Relaxed structures: Fm-3m Ag(111) on I4/mmm Ba2ZrS4(001)

10 cells of Ag(111) on 3 of Ba2ZrS4(001), with [1-21] along [010]; the film is strained by +3.1% and −0.8% in the plane and −0.7% along its normal. The learned potential PET-MAD placed the film on the substrate, for up to three pairs of terminations. DFT then relaxed up to 6 Å on each side of the interface, with the rest of the substrate held and the rest of the film rigid, and the same atoms of each slab alone.

The interface (Ag50Ba18S36Zr9), relaxed in r2SCAN+rVV10:
113
Lattice="4.9585 0 0 0 14.8754 0 0 0 46.08" pbc="T T F"
S 4.952 4.953 6.713
S 4.952 9.911 6.713
S 4.952 14.87 6.713
Ba 2.486 2.478 7.147
Ba 2.486 7.436 7.147
Ba 2.486 12.395 7.147
S 0.006 2.477 9.287
Zr 0.003 4.956 9.251
S 2.48 4.956 9.286
S 0.006 7.435 9.287
Zr 0.003 9.915 9.251
S 2.48 9.915 9.286
S 0.006 12.393 9.287
Zr 0.003 14.873 9.251
S 2.48 14.873 9.286
Ba 2.479 2.479 11.522
Ba 2.479 7.438 11.522
Ba 2.479 12.396 11.522
S 0 0 11.865
S 0 4.958 11.865
S 0 9.917 11.865
S 2.479 2.479 14.589
S 2.479 7.438 14.589
S 2.479 12.396 14.589
Ba 0 0 14.932
Ba 0 4.958 14.932
Ba 0 9.917 14.932
S 2.479 0 17.168
S 0 2.479 17.168
Zr 2.479 2.479 17.168
S 2.479 4.958 17.168
S 0 7.438 17.168
Zr 2.479 7.438 17.168
S 2.479 9.917 17.168
S 0 12.396 17.168
Zr 2.479 12.396 17.168
Ba 0 0 19.404
Ba 0 4.958 19.404
Ba 0 9.917 19.404
S 2.479 2.479 19.747
S 2.479 7.438 19.747
S 2.479 12.396 19.747
S 0 0 22.47
S 0 4.958 22.47
S 0 9.917 22.47
Ba 2.479 2.479 22.813
Ba 2.479 7.438 22.813
Ba 2.479 12.396 22.813
Zr 4.956 0 24.999
S 0.011 2.479 25.047
Zr 0.013 4.958 25.003
Zr 4.941 9.918 25.003
S 4.94 12.396 25.045
S 2.478 0 25.058
S 2.493 4.959 25.062
S 4.956 7.438 25.057
S 2.461 9.916 25.063
Ba 2.507 2.475 27.091
Ba 2.475 7.438 27.094
Ba 2.434 12.399 27.09
S 0.073 4.949 27.698
S 4.885 9.934 27.698
S 0.006 14.873 27.689
Ag 1.227 0.777 30.017
Ag 3.689 5.237 29.991
Ag 1.266 9.68 29.996
Ag 3.721 14.143 30.007
Ag 1.206 3.74 30.066
Ag 3.724 8.197 30.148
Ag 3.746 11.178 30.065
Ag 3.687 2.259 30.2
Ag 1.226 6.719 30.156
Ag 1.257 12.66 30.201
Ag 2.936 0.727 32.391
Ag 0.489 2.247 32.394
Ag 2.942 3.78 32.391
Ag 0.457 5.217 32.41
Ag 2.971 6.692 32.387
Ag 0.485 8.225 32.408
Ag 2.937 9.707 32.391
Ag 0.478 11.15 32.41
Ag 3.001 12.672 32.374
Ag 0.467 14.178 32.408
Ag 4.672 0.765 34.72
Ag 2.193 2.253 34.72
Ag 4.672 3.741 34.72
Ag 2.193 5.228 34.72
Ag 4.672 6.716 34.72
Ag 2.193 8.203 34.72
Ag 4.672 9.691 34.72
Ag 2.193 11.178 34.72
Ag 4.672 12.666 34.72
Ag 2.193 14.153 34.72
Ag 1.418 0.767 37.038
Ag 3.897 2.254 37.038
Ag 1.418 3.742 37.038
Ag 3.897 5.229 37.038
Ag 1.418 6.717 37.038
Ag 3.897 8.205 37.038
Ag 1.418 9.692 37.038
Ag 3.897 11.18 37.038
Ag 1.418 12.667 37.038
Ag 3.897 14.155 37.038
Ag 3.112 0.767 39.372
Ag 0.633 2.254 39.372
Ag 3.112 3.742 39.372
Ag 0.633 5.229 39.372
Ag 3.112 6.717 39.372
Ag 0.633 8.205 39.372
Ag 3.112 9.692 39.372
Ag 0.633 11.18 39.372
Ag 3.112 12.667 39.372
Ag 0.633 14.155 39.372

The strained slab of Fm-3m Ag(111) alone (Ag50), relaxed in r2SCAN+rVV10:
50
Lattice="4.9585 0 0 0 14.8754 0 0 0 22.4" pbc="T T F"
Ag 1.238 0.766 6.577
Ag 3.717 2.254 6.578
Ag 1.238 3.741 6.578
Ag 3.717 5.23 6.578
Ag 1.238 6.716 6.578
Ag 3.718 8.204 6.578
Ag 1.239 9.69 6.578
Ag 3.718 11.179 6.578
Ag 1.238 12.667 6.578
Ag 3.717 14.154 6.578
Ag 2.95 0.766 8.887
Ag 0.47 2.253 8.886
Ag 2.95 3.741 8.886
Ag 0.47 5.228 8.887
Ag 2.95 6.716 8.887
Ag 0.47 8.203 8.887
Ag 2.95 9.691 8.887
Ag 0.471 11.179 8.886
Ag 2.95 12.666 8.887
Ag 0.471 14.154 8.886
Ag 4.654 0.766 11.205
Ag 2.175 2.253 11.205
Ag 4.654 3.741 11.205
Ag 2.175 5.228 11.205
Ag 4.654 6.716 11.205
Ag 2.175 8.204 11.205
Ag 4.654 9.691 11.205
Ag 2.175 11.179 11.205
Ag 4.654 12.666 11.205
Ag 2.175 14.154 11.205
Ag 1.4 0.767 13.523
Ag 3.88 2.255 13.523
Ag 1.4 3.742 13.523
Ag 3.88 5.23 13.523
Ag 1.4 6.717 13.523
Ag 3.88 8.205 13.523
Ag 1.4 9.692 13.523
Ag 3.88 11.18 13.523
Ag 1.4 12.668 13.523
Ag 3.88 14.155 13.523
Ag 3.094 0.767 15.857
Ag 0.615 2.255 15.857
Ag 3.094 3.742 15.857
Ag 0.615 5.23 15.857
Ag 3.094 6.717 15.857
Ag 0.615 8.205 15.857
Ag 3.094 9.693 15.857
Ag 0.615 11.18 15.857
Ag 3.094 12.668 15.857
Ag 0.615 14.155 15.857
